Relaxed structures from a DFT study of one Ru atom on free-standing graphene with a four-atom hole (one C and its three neighbours) whose 6 rim atoms each carry one H

They can include metastable forms and reference structures, such as a clean host or a free molecule. Learned potentials proposed many of the starting structures, and made any amorphous part.

A slab (C68H6Ru, net moment 2 μB), relaxed in r2SCAN+rVV10:
75
Lattice="14.7285 0 0 -7.3642 12.7552 0 0 0 14" pbc="T T F"
H -6.313 11.154 5.57
H -5.454 12.655 5.582
C 8.551 10.526 6.446
C 2.521 0.088 6.46
H 0.403 1.674 6.619
H 6.117 11.568 6.596
C -4.912 9.856 6.68
C -3.629 12.081 6.689
C -3.669 10.622 6.753
C 2.497 1.485 6.885
C 1.304 2.183 6.935
C 7.327 9.848 6.862
C 6.126 10.534 6.91
C 9.825 8.47 7.04
C 4.939 0.011 7.05
C -2.443 9.914 7.078
C 4.928 1.426 7.19
C 3.709 2.147 7.189
C -3.681 7.785 7.204
C 8.593 7.773 7.175
C -2.451 8.503 7.207
C 7.359 8.468 7.167
C -1.225 10.626 7.206
C -1.219 12.05 7.206
C 1.23 3.536 7.335
C 8.59 6.373 7.344
C 4.917 9.921 7.311
C 7.366 0.001 7.362
C 7.362 1.419 7.403
C 6.139 2.129 7.353
C 3.688 3.547 7.37
C 6.134 3.546 7.433
C 2.458 4.251 7.424
C 4.912 4.256 7.448
C 7.36 5.669 7.426
C 9.816 5.669 7.402
C 6.134 6.372 7.438
C 11.046 6.375 7.364
C -1.225 7.79 7.363
C 6.136 7.787 7.351
C 0.002 8.502 7.394
C 4.912 8.5 7.403
C 0.006 9.921 7.358
C 8.577 2.132 7.509
C 8.582 3.548 7.499
C 7.358 4.255 7.464
C 9.805 4.261 7.511
C -0.002 5.65 7.518
C -2.458 5.666 7.475
C 2.457 5.668 7.509
C 4.91 5.669 7.49
C -1.228 6.375 7.472
C 1.229 6.372 7.49
C 3.682 6.378 7.516
C 1.231 7.793 7.463
C 3.685 7.794 7.497
C 2.461 8.505 7.48
C 2.471 9.932 7.502
C 1.23 10.631 7.46
C 3.7 10.641 7.533
C 1.229 12.05 7.465
C 9.806 0.009 7.606
C 9.798 1.426 7.622
C 11.027 3.557 7.628
C -0.002 4.231 7.555
C 12.258 4.259 7.619
C 11.004 2.15 7.739
C -1.246 3.532 7.771
C 3.684 12.068 7.752
C 12.206 1.455 8.035
Ru -5.241 11.521 7.989
C 12.173 0.053 8.115
C 13.402 2.186 8.129
H -0.435 1.655 8.43
H 5.715 12.3 8.412

A slab (C68H6Ru), relaxed in r2SCAN+rVV10:
75
Lattice="14.7285 0 0 -7.3642 12.7552 0 0 0 14" pbc="T T F"
H -6.347 11.153 5.566
H -5.485 12.651 5.569
C 2.496 0.085 6.443
C 8.525 10.526 6.441
H 0.377 1.668 6.617
H 6.094 11.57 6.613
C -4.937 9.855 6.664
C -3.693 10.619 6.729
C -3.653 12.078 6.664
C 2.473 1.482 6.868
C 1.279 2.178 6.926
C 7.303 9.848 6.866
C 6.104 10.534 6.924
C 4.917 0.008 7.019
C 9.802 8.468 7.02
C -2.466 9.911 7.051
C 4.905 1.423 7.157
C 3.686 2.144 7.163
C -3.703 7.782 7.177
C 8.57 7.771 7.158
C -2.473 8.499 7.18
C 7.337 8.466 7.163
C -1.247 10.623 7.179
C -1.24 12.047 7.176
C 6.117 2.126 7.317
C 1.207 3.532 7.323
C 3.666 3.544 7.348
C 8.567 6.37 7.319
C 11.024 6.372 7.334
C -1.247 7.787 7.339
C 6.114 7.784 7.348
C -0.017 9.918 7.338
C 4.895 9.919 7.322
C -0.02 12.753 7.332
C 7.341 1.417 7.369
C 6.112 3.543 7.4
C 2.436 4.247 7.408
C 4.89 4.253 7.423
C 7.336 4.252 7.431
C -2.48 5.663 7.447
C 7.338 5.666 7.401
C 9.794 5.665 7.371
C -1.25 6.371 7.448
C 6.112 6.369 7.424
C -0.02 8.499 7.375
C 4.89 8.498 7.408
C 1.207 10.628 7.446
C 1.206 12.047 7.445
C 8.555 2.13 7.476
C 8.56 3.545 7.464
C -0.025 4.228 7.541
C 9.783 4.258 7.478
C -0.024 5.647 7.501
C 2.434 5.664 7.496
C 4.887 5.665 7.474
C 1.206 6.368 7.476
C 3.66 6.374 7.507
C 1.209 7.789 7.451
C 3.662 7.791 7.496
C 2.438 8.502 7.476
C 2.448 9.929 7.5
C 3.676 10.639 7.54
C 9.783 0.007 7.592
C 9.775 1.424 7.599
C 11.005 3.554 7.6
C 12.235 4.256 7.594
C 10.981 2.147 7.719
C -1.27 3.53 7.756
C 3.658 12.066 7.754
C 12.181 1.455 8.029
Ru -5.254 11.519 7.976
C 12.146 0.053 8.122
C 13.377 2.186 8.124
H -0.461 1.658 8.434
H 5.684 12.301 8.43

A slab (C68H6Ru, net moment 2 μB), relaxed in r2SCAN+rVV10:
75
Lattice="14.7285 0 0 -7.3642 12.7552 0 0 0 14" pbc="T T F"
H -6.147 11.2 5.495
H 6.009 11.454 6.117
C 8.575 10.455 6.285
C 7.343 9.779 6.582
C -4.899 9.857 6.706
C 6.156 10.577 6.742
H -5.83 12.428 6.741
H 0.411 1.644 6.824
C 2.511 0.088 6.939
C -3.695 10.611 6.885
C 8.598 7.741 7.032
C 7.362 8.413 6.969
C 9.831 8.461 6.958
C -3.694 12.061 6.969
C 2.504 1.474 7.118
C 1.301 2.186 7.106
C -2.468 9.915 7.101
C 4.908 -0.001 7.162
C 8.596 6.352 7.245
C -3.677 7.777 7.169
C 6.139 7.765 7.199
C -2.455 8.494 7.197
C 4.925 9.921 7.188
C -1.232 10.625 7.226
C -1.229 12.043 7.234
C 4.921 1.417 7.288
C 3.721 2.155 7.304
C 7.366 5.656 7.34
C 9.822 5.655 7.345
C 6.14 6.365 7.344
C 11.048 6.365 7.327
C 4.915 8.506 7.272
C 0 9.92 7.343
C -0.002 12.75 7.345
C 7.364 1.413 7.39
C 6.144 2.123 7.377
C 1.234 3.541 7.421
C 6.141 3.539 7.421
C 3.697 3.56 7.421
C 7.364 4.245 7.414
C 4.92 4.26 7.445
C 4.914 5.669 7.445
C -1.228 7.789 7.356
C 1.229 7.793 7.444
C 3.692 7.801 7.422
C 0.001 8.5 7.383
C 2.465 8.506 7.431
C 2.477 9.925 7.437
C 1.233 10.628 7.414
C 3.718 10.631 7.429
C 1.227 12.046 7.414
C 9.812 0.003 7.535
C 8.58 2.125 7.467
C 8.586 3.538 7.452
C 2.467 4.261 7.479
C 9.81 4.252 7.467
C -2.458 5.664 7.464
C -0.002 5.657 7.539
C 2.463 5.674 7.516
C -1.229 6.376 7.471
C 1.228 6.377 7.495
C 3.69 6.382 7.476
C 9.803 1.419 7.564
C 11.029 3.553 7.603
C -0.005 4.241 7.61
C 12.258 4.257 7.618
C 3.693 12.065 7.643
C 11.004 2.145 7.697
C -1.248 3.539 7.804
C 12.182 0.048 7.999
C 12.202 1.452 7.99
Ru 7.77 11.107 8.074
C 13.388 2.187 8.152
H 5.758 12.29 8.213
H -0.469 1.655 8.505

A slab (C68H6Ru), relaxed in r2SCAN+rVV10:
75
Lattice="14.7285 0 0 -7.3642 12.7552 0 0 0 14" pbc="T T F"
H 0.687 2.069 5.412
H -5.454 12.461 5.514
C 2.519 0.105 6.319
C 1.302 2.266 6.303
C 2.518 1.505 6.521
H 6.135 11.52 6.643
C -3.703 12.054 6.744
C 8.518 10.473 6.821
H -6.315 11.542 6.756
C 1.234 3.593 6.878
C -4.959 9.873 6.887
C -3.722 10.628 6.857
C 3.698 2.15 6.995
C 7.315 9.791 6.972
C -2.498 9.915 7.048
C 6.101 10.487 6.954
C -2.487 12.74 7.017
C 4.894 1.411 7.102
C 3.682 3.546 7.142
C 0.002 4.231 7.148
C 2.447 4.265 7.118
C -3.7 7.755 7.117
C -2.484 8.486 7.125
C 9.797 8.453 7.056
C -2.46 5.627 7.222
C -0.012 5.651 7.242
C 11.038 6.335 7.198
C -1.245 6.356 7.24
C 8.578 7.734 7.178
C -1.254 7.779 7.221
C 7.337 8.405 7.185
C -1.262 10.615 7.162
C -1.263 12.028 7.176
C 7.345 1.391 7.33
C 6.119 2.102 7.271
C 6.123 3.514 7.334
C 4.897 4.229 7.316
C 9.813 4.213 7.339
C 12.28 4.204 7.303
C 9.812 5.624 7.266
C 2.437 5.661 7.318
C 8.583 6.324 7.28
C 1.21 6.367 7.293
C 6.11 7.735 7.334
C 1.206 7.785 7.338
C -0.025 8.49 7.282
C -0.029 9.906 7.288
C 4.896 9.884 7.303
C -0.03 12.732 7.305
C 8.573 2.095 7.395
C -1.211 3.484 7.352
C 8.581 3.509 7.374
C 11.043 3.508 7.376
C 7.354 4.215 7.37
C 4.891 5.64 7.398
C 7.353 5.626 7.355
C 6.118 6.328 7.386
C 3.666 6.356 7.414
C 3.662 7.769 7.442
C 2.434 8.487 7.406
C 4.891 8.46 7.392
C 2.44 9.908 7.445
C 1.198 10.61 7.396
C 1.198 12.027 7.398
C 9.802 1.391 7.479
C 11.033 2.103 7.504
C 3.669 10.611 7.497
C 2.425 12.734 7.51
Ru 0.671 0.869 7.559
C -1.209 2.099 7.725
C 3.659 12.035 7.673
C 12.251 1.409 7.765
C 12.17 0.032 7.981
H 5.689 12.28 8.346
H -0.447 1.834 8.588

A slab (C68H6Ru), relaxed in r2SCAN+rVV10:
75
Lattice="14.7285 0 0 -7.3642 12.7552 0 0 0 14" pbc="T T F"
H 5.903 11.107 5.412
H -6.167 11.23 5.516
C 6.04 10.475 6.302
C 8.52 10.502 6.32
C 7.308 9.803 6.52
H 0.442 1.661 6.648
C -4.938 9.915 6.744
C 2.541 0.122 6.824
H -5.801 12.432 6.76
C 4.857 9.87 6.877
C -3.713 10.645 6.858
C -3.678 12.093 6.889
C 2.53 1.504 6.975
C 1.32 2.208 6.958
C 7.339 8.458 6.993
C 9.804 8.52 7.016
C -2.484 9.941 7.048
C 4.93 0.024 7.058
C 6.122 7.773 7.14
C 8.577 7.792 7.1
C 4.882 8.483 7.117
C -1.239 10.643 7.125
C 3.688 10.618 7.147
C -1.214 12.062 7.117
C 7.384 0.008 7.198
C 4.943 1.44 7.179
C 3.742 2.179 7.187
C -3.696 7.815 7.175
C -2.472 8.521 7.162
C -0.012 9.932 7.22
C 2.452 9.92 7.242
C 1.225 10.635 7.24
C 1.249 12.052 7.222
C 7.387 1.426 7.265
C 6.167 2.14 7.28
C 8.61 2.131 7.337
C 1.24 3.552 7.306
C 3.708 3.576 7.335
C 7.37 5.676 7.331
C 9.819 5.678 7.328
C -3.689 6.395 7.304
C 6.138 6.379 7.313
C 8.591 6.385 7.268
C -1.242 7.807 7.287
C 1.212 7.798 7.337
C 3.667 7.794 7.316
C -0.013 8.513 7.282
C 2.443 8.504 7.292
C 2.487 12.754 7.302
C 9.835 1.418 7.374
C 8.603 3.549 7.372
C 6.156 3.554 7.354
C 2.471 4.27 7.393
C 4.931 4.273 7.385
C 7.379 4.26 7.368
C 9.824 4.263 7.394
C -2.465 5.684 7.397
C -0.009 5.668 7.446
C 2.455 5.679 7.442
C 4.913 5.679 7.396
C -1.238 6.392 7.396
C 1.219 6.384 7.406
C 3.68 6.382 7.413
C 3.729 12.042 7.352
C 11.047 2.13 7.503
C 11.048 3.551 7.478
C -2.464 4.268 7.51
C -0.004 4.252 7.499
Ru 6.934 11.719 7.561
C -1.242 3.549 7.674
C 4.929 12.732 7.725
C 12.256 1.421 7.765
C 13.408 2.18 7.982
H -0.44 1.669 8.349
H 5.539 12.205 8.588

A slab (C68H6Ru, net moment 2 μB), relaxed in r2SCAN+rVV10:
75
Lattice="14.7285 0 0 -7.3642 12.7552 0 0 0 14" pbc="T T F"
H 5.968 11.218 5.209
H -6.16 11.442 5.525
C 8.558 10.518 6.087
C 6.08 10.586 6.1
C 7.343 9.865 6.259
C -4.925 9.93 6.486
H 0.428 1.622 6.619
C 7.349 8.497 6.646
C 4.868 9.917 6.553
C -4.918 8.527 6.712
C 4.885 8.522 6.735
C -3.705 10.657 6.651
C 4.929 0.041 6.803
C 6.124 7.809 6.753
C 8.582 7.814 6.756
C -2.478 9.954 6.781
C 3.683 10.65 6.807
C -1.237 10.659 6.837
C -3.682 12.097 6.754
C -1.217 12.08 6.82
C 7.378 0.029 6.878
C 2.529 0.099 6.872
C 7.38 1.448 6.925
C 2.517 1.491 6.886
C 4.939 1.457 6.892
C 1.31 2.191 6.864
C 3.736 2.189 6.932
C 6.162 2.162 6.932
C 7.365 5.7 6.931
C 6.135 6.409 6.898
C 8.589 6.405 6.899
C -3.692 7.825 6.865
C 3.668 7.82 6.91
C -2.468 8.532 6.86
C -0.012 8.528 6.945
C 2.442 8.525 6.908
C -0.012 9.948 6.897
C 2.45 9.944 6.873
C 1.224 10.655 6.901
C 1.24 12.072 6.906
C 9.84 0.018 7.006
C 8.602 2.153 6.993
C 3.702 3.594 6.999
C 6.15 3.579 6.966
C 8.596 3.573 7.007
C 4.926 4.297 6.987
C 7.372 4.285 6.974
C 9.815 4.285 7.05
C 4.91 5.705 6.974
C 9.815 5.699 6.981
C -3.69 6.41 6.979
C 3.678 6.408 7
C -1.24 7.821 6.965
C 1.214 7.815 6.974
H -5.79 12.384 7.049
C 9.822 1.443 7.06
C 1.235 3.563 7.079
C 2.467 4.287 7.076
C -2.467 5.701 7.082
C -0.011 5.682 7.132
C 2.454 5.7 7.071
C -1.239 6.405 7.078
C 1.218 6.4 7.055
C 3.711 12.067 7.056
C 11.03 2.155 7.196
C 11.036 3.574 7.162
C -2.472 4.287 7.207
C -0.012 4.268 7.235
C -1.256 3.574 7.407
C 4.922 12.746 7.434
C 12.233 1.444 7.472
Ru 6.61 11.8 7.611
C 13.37 2.207 7.739
H -0.514 1.706 8.191
H 6.053 10.937 8.791

A slab (C68H6Ru, net moment 2 μB), relaxed in r2SCAN+rVV10:
75
Lattice="14.7285 0 0 -7.3642 12.7552 0 0 0 14" pbc="T T F"
H 5.961 11.439 5.398
H -6.14 11.52 5.586
C 8.595 10.514 5.984
C 7.362 9.903 6.233
C -4.906 9.905 6.304
C 6.129 10.659 6.281
Ru 13.592 0.134 6.405
C 8.605 7.795 6.542
C -4.894 8.491 6.494
C 7.374 8.506 6.517
C -3.678 10.629 6.477
C 4.939 0.009 6.61
C 7.375 0 6.631
C 8.611 6.38 6.642
C -3.667 7.783 6.611
C -2.441 8.492 6.607
C -2.454 9.918 6.551
C -1.22 10.623 6.606
C -1.211 12.046 6.58
C 4.958 1.427 6.683
C 7.383 1.419 6.656
C 6.174 2.138 6.659
C 8.601 2.13 6.742
C 8.607 3.548 6.721
C 6.164 3.558 6.694
C 7.386 4.264 6.685
C 7.383 5.68 6.674
C 9.834 5.668 6.704
C -3.664 6.368 6.713
C 6.158 6.395 6.706
C -1.218 7.781 6.72
C 6.153 7.813 6.659
C 0.008 8.493 6.733
C 4.932 8.536 6.729
C 0.002 9.911 6.685
C 4.935 9.966 6.672
C 1.229 10.623 6.742
C 1.227 12.039 6.729
C -3.664 12.057 6.661
C 3.763 2.156 6.806
C 3.725 3.566 6.83
C 4.945 4.276 6.756
C 9.832 4.251 6.772
C -2.438 5.651 6.836
C 4.937 5.689 6.774
C -1.215 6.359 6.842
C 3.707 6.396 6.832
C 1.238 7.784 6.797
C 3.705 7.815 6.809
C 2.465 8.504 6.788
C 2.46 9.923 6.792
C 9.801 1.418 6.91
C 11.045 3.535 6.93
C 2.493 4.263 6.939
C 0.01 5.639 6.945
C 2.482 5.678 6.897
C 1.241 6.366 6.881
C 3.684 10.644 6.884
C 2.432 12.745 6.928
C 2.566 0.045 6.968
C 2.563 1.444 6.958
H 0.484 1.526 7.045
C 11.005 2.13 7.044
C -2.442 4.235 6.994
C 1.369 2.145 7.063
C 1.273 3.528 7.062
C 0.004 4.222 7.115
C -1.237 3.523 7.245
C 3.625 12.031 7.156
H -5.721 12.318 7.253
C 12.162 1.428 7.501
C 13.375 2.132 7.67
C 4.747 12.749 7.722
H -0.657 1.79 8.428
H 5.237 12.309 8.602

A slab (C68H6Ru, net moment 2 μB), relaxed in r2SCAN+rVV10:
75
Lattice="14.7285 0 0 -7.3642 12.7552 0 0 0 14" pbc="T T F"
H 5.976 11.444 5.405
H -6.129 11.529 5.624
C 8.604 10.516 6.003
C 7.37 9.9 6.235
C -4.899 9.902 6.317
C 6.138 10.655 6.281
Ru 13.613 0.129 6.421
C 8.611 7.79 6.53
C -4.887 8.485 6.491
C 7.38 8.5 6.506
C -3.672 10.624 6.495
C 4.945 0.003 6.618
C 7.388 1.413 6.628
C 6.179 2.131 6.642
C 7.388 5.674 6.649
C 8.617 6.374 6.619
C -3.661 7.777 6.605
C 6.159 7.807 6.643
C -2.434 8.485 6.607
C -2.447 9.911 6.556
C -1.214 10.617 6.603
C -1.206 12.039 6.573
C 0.016 12.749 6.608
C 4.964 1.421 6.686
C 8.607 2.123 6.706
C 8.613 3.542 6.688
C 6.169 3.552 6.674
C 9.838 4.245 6.743
C 4.951 4.269 6.748
C 7.391 4.258 6.656
C 9.84 5.662 6.681
C -3.658 6.361 6.7
C 6.164 6.389 6.686
C -1.211 7.774 6.719
C 0.014 8.485 6.728
C 4.938 8.53 6.715
C 0.008 9.904 6.675
C 4.942 9.961 6.661
C 1.235 10.617 6.724
C 1.232 12.032 6.702
C -3.657 12.05 6.689
C 3.77 2.149 6.828
C 3.732 3.559 6.842
C -2.432 5.644 6.829
C 4.942 5.682 6.761
C -1.208 6.352 6.842
C 3.713 6.389 6.825
C 1.244 7.777 6.793
C 3.711 7.809 6.798
C 2.471 8.497 6.777
C 2.466 9.916 6.774
C 9.807 1.412 6.875
C 11.051 3.529 6.906
C 2.488 5.671 6.901
C 1.247 6.359 6.886
C 3.689 10.638 6.867
C 2.437 12.739 6.898
C 2.579 0.037 7.023
C 2.575 1.436 7.012
C 11.01 2.124 7.016
C -2.436 4.229 6.986
C 2.5 4.256 6.957
C 0.016 5.632 6.956
C 1.383 2.137 7.141
C 1.281 3.521 7.104
C 0.01 4.215 7.139
C 3.628 12.025 7.135
H 0.503 1.514 7.16
C -1.234 3.518 7.255
H -5.702 12.306 7.321
C 12.161 1.422 7.487
C 13.37 2.127 7.68
C 4.745 12.745 7.709
H -0.686 1.791 8.462
H 5.226 12.307 8.595

A slab (C68H6Ru, net moment 2 μB), relaxed in r2SCAN+rVV10:
75
Lattice="14.7285 0 0 -7.3642 12.7552 0 0 0 14" pbc="T T F"
H -0.654 2.29 5.231
H -6.131 11.428 5.52
H 6.166 11.513 5.788
C 8.618 10.44 5.956
C 6.157 10.476 6.112
C 7.385 9.791 6.159
Ru -0.427 1.192 6.32
C -4.9 9.876 6.367
C 7.389 8.427 6.541
C 4.963 9.896 6.539
C -4.888 8.469 6.623
C -3.673 10.621 6.564
C 6.159 7.754 6.704
C 8.62 7.751 6.665
C 4.941 8.474 6.709
C -2.443 9.923 6.673
C -1.202 10.631 6.732
C -3.668 12.044 6.726
C -1.196 12.045 6.722
C -2.427 12.751 6.734
C 4.93 1.409 6.81
C 7.392 1.41 6.841
C 1.199 2.117 6.808
C 3.704 2.126 6.845
C 6.161 2.114 6.846
C 6.156 6.345 6.84
C 8.618 6.347 6.841
C -3.661 7.786 6.792
C 3.711 7.783 6.844
C -2.432 8.502 6.767
C 2.49 8.506 6.826
C 0.03 9.926 6.792
C 2.507 9.933 6.786
C 1.268 10.634 6.799
C 3.743 10.644 6.762
C 1.272 12.048 6.806
C 0.036 12.752 6.777
C 2.522 0.032 6.925
C 2.469 1.416 6.871
C 8.62 2.118 6.936
C 3.695 3.534 6.908
C 6.155 3.527 6.887
C 4.923 4.236 6.905
C 7.385 4.232 6.912
C 7.385 5.644 6.87
C 4.927 5.652 6.907
C -3.66 6.378 6.948
C 3.702 6.366 6.93
C -1.207 7.806 6.895
C 1.258 7.803 6.9
C 0.028 8.511 6.86
C 2.503 12.753 6.926
C 9.851 1.417 7.01
C 8.615 3.531 6.967
C 2.456 4.238 7.022
C 9.841 4.246 7.046
C 2.47 5.662 7.016
C 9.842 5.66 6.956
C 1.25 6.383 7.015
C 3.744 12.052 6.995
C 1.225 3.529 7.081
C -2.433 5.686 7.082
C 0.018 5.682 7.129
C -1.208 6.394 7.054
C 11.053 2.142 7.196
C 11.057 3.552 7.201
H -5.761 12.269 7.154
C -2.435 4.278 7.273
C 0.009 4.267 7.27
C 12.272 0.037 7.415
C 12.254 1.436 7.508
C -1.228 3.601 7.481
C 13.464 2.183 7.848
H 5.726 12.23 7.861
H -0.732 1.918 8.769
